Relaxed structures: Cr(110) on BeAl2O4(100) (olivine structure)

The metal film is strained to fit the substrate, and the learned potential PET-MAD placed it. DFT then relaxed the substrate's upper half and the film's two nearest planes, with the rest of the film rigid.

The substrate's slab alone (32 Al, 16 Be and 64 O atoms), relaxed in r2SCAN+rVV10:
112
Lattice="0 -8.831 0 10.9279 -4.4155 0 0 0 27.0955" pbc="T T F"
O 2.813 -9.916 5.5
O 5.38 -9.916 5.5
O 8.277 -9.916 5.5
O 10.844 -9.916 5.5
Al 1.365 -9.101 5.519
Al 6.828 -9.101 5.519
O 2.813 -5.5 5.5
O 5.38 -5.501 5.5
O 8.277 -5.5 5.5
O 10.844 -5.501 5.5
Al 1.365 -4.686 5.519
Al 6.828 -4.686 5.519
Be 4.097 -9.162 6.069
Be 9.56 -9.162 6.069
Be 4.097 -4.747 6.069
Be 9.56 -4.747 6.069
O 9.561 -12.077 6.333
O 4.097 -7.661 6.333
O 9.561 -7.661 6.333
O 4.097 -3.246 6.333
O 1.365 -7.681 6.449
O 6.829 -7.681 6.449
O 1.365 -3.266 6.449
O 6.829 -3.266 6.449
Al 8.264 -11.068 7.04
Al 10.858 -11.068 7.04
Al 2.8 -6.652 7.04
Al 5.394 -6.652 7.04
Al 8.264 -6.652 7.04
Al 10.858 -6.652 7.04
Al 2.8 -2.237 7.04
Al 5.394 -2.237 7.04
O 4.097 -9.924 7.7
O 9.561 -9.924 7.7
O 4.097 -5.509 7.7
O 9.561 -5.509 7.7
O 6.829 -10.069 7.851
O 1.365 -5.653 7.851
O 6.829 -5.653 7.851
O 1.365 -1.238 7.851
Be 1.365 -8.529 8.078
Be 6.829 -8.529 8.078
Be 1.365 -4.114 8.078
Be 6.829 -4.114 8.078
O 0.095 -7.742 8.639
O 2.635 -7.742 8.639
O 5.559 -7.742 8.639
O 8.099 -7.742 8.639
O 0.095 -3.327 8.639
O 2.635 -3.327 8.639
O 5.559 -3.327 8.639
O 8.099 -3.327 8.639
Al 4.098 -8.807 9.202
Al 9.562 -8.807 9.202
Al 4.098 -4.392 9.202
Al 9.562 -4.392 9.202
Al 6.829 -11.02 9.655
Al 1.365 -6.605 9.655
Al 6.829 -6.605 9.655
Al 1.365 -2.189 9.655
O 2.827 -9.952 10.2
O 5.367 -9.952 10.2
O 8.291 -9.952 10.2
O 10.831 -9.952 10.2
O 2.827 -5.537 10.2
O 5.367 -5.537 10.2
O 8.291 -5.537 10.2
O 10.831 -5.537 10.2
Be 9.561 -10.739 10.757
Be 4.097 -6.324 10.757
Be 9.561 -6.324 10.757
Be 4.097 -1.909 10.757
O 9.561 -12.278 10.988
O 4.097 -7.863 10.988
O 9.561 -7.863 10.988
O 4.097 -3.447 10.988
O 1.365 -7.722 11.143
O 6.829 -7.722 11.143
O 1.365 -3.306 11.143
O 6.829 -3.306 11.143
Al 2.663 -8.864 11.8
Al 5.531 -8.864 11.8
Al 8.127 -8.864 11.8
Al 0.067 -4.448 11.8
Al 2.663 -4.448 11.8
Al 5.531 -4.448 11.8
Al 8.127 -4.448 11.8
Al 0.067 -0.033 11.8
O 4.097 -9.891 12.392
O 9.561 -9.891 12.392
O 4.097 -5.476 12.392
O 9.561 -5.476 12.392
O 6.829 -9.873 12.506
O 1.365 -5.458 12.506
O 6.829 -5.458 12.506
O 1.365 -1.042 12.506
Be 6.829 -11.373 12.776
Be 1.365 -6.958 12.776
Be 6.829 -6.958 12.776
Be 1.365 -2.543 12.776
Al 9.561 -11.313 13.319
O 0.081 -7.712 13.341
O 2.649 -7.712 13.341
O 5.545 -7.712 13.341
O 8.113 -7.712 13.341
Al 4.097 -6.898 13.319
Al 9.561 -6.898 13.319
O 0.081 -3.297 13.341
O 2.649 -3.297 13.341
O 5.545 -3.296 13.341
O 8.113 -3.296 13.341
Al 4.097 -2.482 13.319

The strained film alone (64 Cr atoms), relaxed in r2SCAN+rVV10:
64
Lattice="0 -8.831 0 10.9279 -4.4155 0 0 0 27.0955" pbc="T T F"
Cr 10.719 -13.137 15.592
Cr 8.67 -11.757 15.592
Cr 6.621 -10.378 15.592
Cr 9.353 -9.274 15.592
Cr 4.572 -8.998 15.592
Cr 7.304 -7.894 15.592
Cr 2.523 -7.618 15.592
Cr 10.036 -6.79 15.592
Cr 5.255 -6.514 15.592
Cr 0.474 -6.238 15.592
Cr 7.987 -5.41 15.592
Cr 3.206 -5.134 15.592
Cr 5.938 -4.03 15.592
Cr 1.157 -3.754 15.592
Cr 3.889 -2.65 15.592
Cr 1.84 -1.271 15.592
Cr 10.036 -11.205 17.688
Cr 5.255 -10.929 17.688
Cr 7.987 -9.826 17.688
Cr 3.206 -9.55 17.688
Cr 10.719 -8.722 17.688
Cr 5.938 -8.446 17.688
Cr 1.157 -8.17 17.688
Cr 8.67 -7.342 17.688
Cr 3.889 -7.066 17.688
Cr 6.621 -5.962 17.688
Cr 1.84 -5.686 17.688
Cr 9.353 -4.858 17.688
Cr 4.572 -4.582 17.688
Cr 7.304 -3.478 17.688
Cr 2.523 -3.202 17.688
Cr 0.474 -1.822 17.688
Cr 10.719 -13.137 19.787
Cr 8.67 -11.757 19.787
Cr 6.621 -10.377 19.787
Cr 9.353 -9.274 19.787
Cr 4.572 -8.998 19.787
Cr 7.304 -7.894 19.787
Cr 2.523 -7.618 19.787
Cr 10.036 -6.79 19.787
Cr 5.255 -6.514 19.787
Cr 0.474 -6.238 19.787
Cr 7.987 -5.41 19.787
Cr 3.206 -5.134 19.787
Cr 5.938 -4.03 19.787
Cr 1.157 -3.754 19.787
Cr 3.889 -2.65 19.787
Cr 1.84 -1.271 19.787
Cr 10.036 -11.205 21.869
Cr 5.255 -10.929 21.869
Cr 7.987 -9.826 21.869
Cr 3.206 -9.55 21.869
Cr 10.719 -8.722 21.869
Cr 5.938 -8.446 21.869
Cr 1.157 -8.17 21.869
Cr 8.67 -7.342 21.869
Cr 3.889 -7.066 21.869
Cr 6.621 -5.962 21.869
Cr 1.84 -5.686 21.869
Cr 9.353 -4.858 21.869
Cr 4.572 -4.582 21.869
Cr 7.304 -3.478 21.869
Cr 2.523 -3.202 21.869
Cr 0.474 -1.823 21.869
